Relaxed point defects in CoB (Pnma)

Each is one defect in a periodic cell, named by the atoms that it adds and removes. Nearby atoms may have rearranged, and its site needn't be the most stable one. Unless it was free, the lattice is the bulk crystal's, which may come from another functional.

Bi in place of one Co atom (B48BiCo47), relaxed in r2SCAN:
96
Lattice="-5.1139 0 7.7629 5.1139 0 7.7629 5.1139 9.1335 0" pbc="T T T"
Co 3.428 6.802 1.459
B 4.771 8.23 1.569
Co 1.616 2.264 2.396
Co 1.642 5.311 2.437
B 5.283 6.804 2.45
B -0.026 0.761 2.679
Co -0.941 2.341 3.437
B 2.723 3.808 3.393
Co 4.201 5.317 3.402
B 2.7 6.824 3.416
Co 4.173 8.314 3.437
Co 0.913 0.761 4.388
B 2.374 2.291 4.351
Co 0.916 3.812 4.376
B 2.386 5.325 4.373
Co 6.03 6.844 4.376
B 2.377 8.36 4.371
B 7.488 8.364 4.351
Co -1.582 0.761 5.314
Co 3.37 0.761 5.302
B -0.135 2.309 5.337
Co 3.452 3.804 5.325
B -0.172 5.341 5.339
B 4.942 5.315 5.339
Co 3.482 6.838 5.343
B 4.979 8.346 5.337
B 0.205 0.761 6.321
Co 1.658 2.299 6.325
B 0.192 3.837 6.305
B 5.279 3.8 6.301
Co 1.645 5.344 6.312
Co 6.759 5.312 6.312
B 5.306 6.819 6.305
B 0.165 6.856 6.301
Co 1.654 8.383 6.285
Co 6.772 8.357 6.325
B -2.093 0.761 7.194
B 2.685 0.761 7.281
Co -0.805 2.323 7.261
Co 4.16 2.299 7.276
B -2.364 3.829 7.253
B 2.705 3.827 7.275
Co -0.902 5.344 7.272
Co 4.212 5.311 7.272
B 2.749 6.826 7.253
B 7.819 6.829 7.275
Co 4.309 8.333 7.261
Co 9.274 8.357 7.276
Bi -4.261 0.761 8.191
B -2.518 2.376 8.235
B 2.38 5.345 8.24
B 7.494 5.311 8.24
B 2.596 8.279 8.235
Co 0.916 0.761 8.271
B 2.361 2.301 8.261
Co 0.915 3.831 8.266
Co 6.032 3.792 8.25
Co 6.029 6.825 8.266
Co 0.918 6.864 8.25
B 7.475 8.355 8.261
Co -1.575 0.761 9.189
Co 3.417 0.761 9.246
B -0.134 2.301 9.235
Co -1.631 3.837 9.228
Co 3.428 3.853 9.222
B -0.163 5.33 9.221
B 4.951 5.326 9.221
Co 3.483 6.819 9.228
B 4.98 8.355 9.235
B 4.771 2.426 9.332
B 0.201 0.761 10.193
Co 1.659 2.298 10.202
B 0.176 3.815 10.199
B 5.283 3.851 10.213
Co 1.642 5.344 10.2
B 5.29 6.841 10.199
Co 1.616 8.392 10.159
Co 6.773 8.357 10.202
B -2.392 0.761 11.126
Co -0.926 2.277 11.146
Co 4.188 8.379 11.146
B 2.736 0.761 11.175
B 2.7 3.832 11.179
Co 4.201 5.339 11.165
B 2.723 6.847 11.156
Co 0.935 0.761 12.071
B 2.377 2.296 12.134
Co 0.897 3.811 12.131
B 2.386 5.331 12.136
Co 6.011 6.845 12.131
B -0.194 2.322 13.051
Co 3.482 3.818 13.106
Co 3.452 6.851 13.088
B 4.92 8.334 13.051
B 0.041 0.761 13.772
Co 1.654 2.273 14.048

Bi in place of one B atom (B47BiCo48), relaxed in r2SCAN:
96
Lattice="-5.1139 0 7.7629 5.1139 0 7.7629 5.1139 9.1335 0" pbc="T T T"
B 4.91 8.144 1.26
Co 3.429 6.818 1.437
Co 1.83 2.463 2.399
Co 1.648 5.297 2.435
B 5.288 6.829 2.412
Bi 0.207 0.761 2.599
B 2.784 3.847 3.42
Co 4.21 5.35 3.391
B 2.645 6.798 3.401
Co 4.051 8.162 3.492
B 2.463 2.315 4.394
Co 0.925 3.785 4.378
B 2.381 5.318 4.383
Co 6.039 6.871 4.378
B 2.309 8.356 4.397
Co 1.118 0.761 4.668
Co -1.618 0.761 5.33
Co 3.484 0.761 5.323
Co 3.476 3.822 5.332
B -0.169 5.315 5.336
B 4.945 5.341 5.336
B -0.178 2.316 5.376
Co 3.445 6.806 5.369
B 4.936 8.34 5.376
B 0.161 3.82 6.317
B 5.284 3.821 6.296
Co 1.643 5.309 6.31
Co 6.757 5.347 6.31
B 0.17 6.835 6.296
B 5.275 6.835 6.317
Co 1.648 8.349 6.289
B 0.151 0.761 6.389
Co 1.656 2.338 6.358
Co 6.77 8.318 6.358
B -2.348 0.761 7.24
B 2.67 0.761 7.227
Co 4.17 2.293 7.249
Co 9.284 8.363 7.249
Co -0.903 2.291 7.276
B -2.375 3.822 7.267
B 2.711 3.822 7.276
Co -0.904 5.343 7.262
Co 4.21 5.313 7.262
B 2.739 6.833 7.267
B 7.825 6.834 7.276
Co 4.211 8.364 7.276
Co -4.142 0.761 8.087
B -2.703 2.303 8.207
Co 6.042 3.86 8.2
B 2.399 5.326 8.236
B 7.513 5.33 8.236
Co 0.928 6.796 8.2
B 2.411 8.353 8.207
Co 0.874 0.761 8.269
B 2.349 2.308 8.252
Co 0.904 3.827 8.272
Co 6.018 6.828 8.272
B 7.463 8.348 8.252
B 4.91 2.511 9.023
Co 3.251 0.761 9.132
Co -1.656 0.761 9.196
B -0.164 2.294 9.215
Co -1.597 3.846 9.182
Co 3.429 3.838 9.2
B -0.163 5.325 9.215
B 4.951 5.331 9.215
Co 3.517 6.809 9.182
B 4.95 8.362 9.215
B 0.152 0.761 10.192
Co 1.625 2.293 10.217
B 0.177 3.825 10.193
B 5.288 3.826 10.175
Co 1.648 5.358 10.198
B 5.291 6.831 10.193
Co 1.83 8.193 10.162
Co 6.739 8.363 10.217
B -2.298 0.761 11.149
Co -0.876 2.299 11.142
Co 4.238 8.357 11.142
B 2.679 0.761 11.187
B 2.645 3.858 11.164
Co 4.21 5.306 11.154
B 2.784 6.809 11.183
Co 4.051 2.494 11.255
Co 0.89 0.761 12.139
Co 0.881 3.832 12.14
B 2.381 5.338 12.145
Co 5.995 6.824 12.14
B 2.309 2.3 12.159
B 2.463 8.341 12.157
B -0.164 2.296 13.094
Co 3.445 3.85 13.132
Co 3.476 6.834 13.095
B 4.949 8.36 13.094
B 0.159 0.761 14.042
Co 1.648 2.307 14.052
